Relaxed surfaces of Sc2AuGe (P21/m)

Miller indices refer to the conventional cell with roughly a = 5.5 Å, b = 4.2 Å, c = 7.3 Å, beta = 110.0°. A slab's termination, or an adsorbate's site, needn't be the most stable one. Unless it was free, the lattice is the bulk crystal's, which may come from another functional.

A (100) slab (4 Au, 4 Ge and 8 Sc atoms), relaxed in RPBE:
16
Lattice="4.2021 0 0 0 7.5016 0 0 0 23.2105" pbc="T T F"
Sc 1.051 2.764 7.605
Sc 1.051 6.579 7.632
Ge 3.152 4.661 7.943
Au 3.152 0.924 7.97
Ge 1.051 0.922 9.89
Au 1.051 4.664 9.914
Sc 3.152 2.783 10.467
Sc 3.152 6.566 10.489
Sc 1.051 0.935 12.722
Sc 1.051 4.719 12.743
Au 3.152 2.838 13.297
Ge 3.152 6.579 13.32
Au 1.051 6.577 15.24
Ge 1.051 2.841 15.268
Sc 3.152 0.923 15.579
Sc 3.152 4.737 15.605

A (100) slab with H added as an adsorbate (8 Au, 8 Ge, 1 H and 16 Sc atoms), relaxed in RPBE with the first 16 atoms held:
33
Lattice="-8.4041 0 0 -4.2021 -7.5016 0 0 0 23.2105" pbc="T T F"
Sc -7.354 -4.737 6.355
Sc -3.152 -4.737 6.355
Sc -7.354 -0.923 6.382
Sc -3.152 -0.923 6.382
Au -9.455 -6.577 6.72
Au -5.253 -6.577 6.72
Ge -9.455 -2.841 6.693
Ge -5.253 -2.841 6.693
Ge -11.556 -6.579 8.64
Ge -7.354 -6.579 8.64
Au -7.354 -2.838 8.664
Au -3.152 -2.838 8.664
Sc -9.455 -4.719 9.217
Sc -5.253 -4.719 9.217
Sc -5.253 -0.935 9.239
Sc -1.051 -0.935 9.239
Sc -11.546 -6.572 11.483
Sc -7.364 -6.572 11.483
Sc -7.351 -2.784 11.5
Sc -3.154 -2.784 11.5
Au -5.253 -4.683 11.973
Au -9.455 -4.663 12.082
Ge -5.253 -0.915 12.099
Ge -1.051 -0.944 12.096
Ge -7.25 -4.667 13.885
Ge -3.255 -4.667 13.885
Au -7.353 -0.924 14.008
Au -3.152 -0.924 14.008
Sc -5.253 -6.595 14.335
Sc -5.253 -2.752 14.35
Sc -9.455 -6.407 14.494
Sc -9.455 -2.932 14.506
H -9.455 -4.675 15.566

A (100) slab with H added as an adsorbate (8 Au, 8 Ge, 1 H and 16 Sc atoms), relaxed in RPBE with the first 16 atoms held:
33
Lattice="-8.4041 0 0 -4.2021 -7.5016 0 0 0 23.2105" pbc="T T F"
Sc -7.354 -4.737 6.355
Sc -3.152 -4.737 6.355
Sc -7.354 -0.923 6.382
Sc -3.152 -0.923 6.382
Au -9.455 -6.577 6.72
Au -5.253 -6.577 6.72
Ge -9.455 -2.841 6.693
Ge -5.253 -2.841 6.693
Ge -11.556 -6.579 8.64
Ge -7.354 -6.579 8.64
Au -7.354 -2.838 8.664
Au -3.152 -2.838 8.664
Sc -9.455 -4.719 9.217
Sc -5.253 -4.719 9.217
Sc -5.253 -0.935 9.239
Sc -1.051 -0.935 9.239
Sc -11.556 -6.593 11.471
Sc -7.354 -6.542 11.529
Sc -7.354 -2.785 11.499
Sc -3.152 -2.745 11.455
Au -9.437 -4.638 12.018
Au -5.271 -4.638 12.018
Ge -5.259 -0.93 12.071
Ge -1.044 -0.93 12.071
Ge -3.152 -4.612 13.848
Au -7.354 -1.078 14.033
Au -3.152 -0.586 13.955
Ge -7.354 -4.473 14.123
Sc -9.583 -6.473 14.273
Sc -5.124 -6.473 14.273
Sc -9.617 -2.719 14.37
Sc -5.09 -2.719 14.37
H -3.152 -1.905 15.24

A (100) slab with CH3 added as an adsorbate (8 Au, 1 C, 8 Ge, 3 H and 16 Sc atoms), relaxed in RPBE with the first 16 atoms held:
36
Lattice="-8.4041 0 0 -4.2021 -7.5016 0 0 0 23.2105" pbc="T T F"
Sc -7.354 -4.737 6.355
Sc -3.152 -4.737 6.355
Sc -7.354 -0.923 6.382
Sc -3.152 -0.923 6.382
Au -9.455 -6.577 6.72
Au -5.253 -6.577 6.72
Ge -9.455 -2.841 6.693
Ge -5.253 -2.841 6.693
Ge -11.556 -6.579 8.64
Ge -7.354 -6.579 8.64
Au -7.354 -2.838 8.664
Au -3.152 -2.838 8.664
Sc -9.455 -4.719 9.217
Sc -5.253 -4.719 9.217
Sc -5.253 -0.935 9.239
Sc -1.051 -0.935 9.239
Sc -11.569 -6.581 11.484
Sc -7.335 -6.58 11.485
Sc -7.353 -2.78 11.498
Sc -3.147 -2.779 11.498
Au -9.452 -4.69 11.963
Au -5.25 -4.666 12.071
Ge -5.25 -0.949 12.106
Ge -1.047 -0.918 12.115
Ge -7.453 -4.664 13.855
Ge -3.046 -4.668 13.856
Au -7.35 -0.926 14.029
Au -3.148 -0.922 14.03
Sc -9.451 -6.597 14.327
Sc -9.453 -2.752 14.345
Sc -5.247 -2.981 14.545
Sc -5.248 -6.354 14.587
C -5.216 -4.769 16.368
H -4.365 -5.364 16.765
H -6.145 -5.136 16.846
H -5.041 -3.778 16.841

A (100) slab with CH3 added as an adsorbate (8 Au, 1 C, 8 Ge, 3 H and 16 Sc atoms), relaxed in RPBE with the first 16 atoms held:
36
Lattice="-8.4041 0 0 -4.2021 -7.5016 0 0 0 23.2105" pbc="T T F"
Sc -7.354 -4.737 6.355
Sc -3.152 -4.737 6.355
Sc -7.354 -0.923 6.382
Sc -3.152 -0.923 6.382
Au -9.455 -6.577 6.72
Au -5.253 -6.577 6.72
Ge -9.455 -2.841 6.693
Ge -5.253 -2.841 6.693
Ge -11.556 -6.579 8.64
Ge -7.354 -6.579 8.64
Au -7.354 -2.838 8.664
Au -3.152 -2.838 8.664
Sc -9.455 -4.719 9.217
Sc -5.253 -4.719 9.217
Sc -5.253 -0.935 9.239
Sc -1.051 -0.935 9.239
Sc -11.547 -6.542 11.465
Sc -7.362 -6.542 11.465
Sc -7.375 -2.786 11.502
Sc -3.13 -2.786 11.502
Au -5.253 -4.648 12.027
Ge -5.253 -0.935 12.042
Au -9.455 -4.642 12.087
Ge -1.051 -0.889 12.053
Au -7.372 -0.973 13.937
Au -3.133 -0.973 13.937
Ge -7.342 -4.678 13.971
Ge -3.164 -4.678 13.971
Sc -9.455 -6.611 14.292
Sc -5.253 -6.586 14.303
Sc -5.253 -2.793 14.365
Sc -9.455 -2.81 14.827
C -9.455 -3.019 17.027
H -9.455 -4.069 17.369
H -8.564 -2.537 17.471
H -1.941 -2.537 17.471
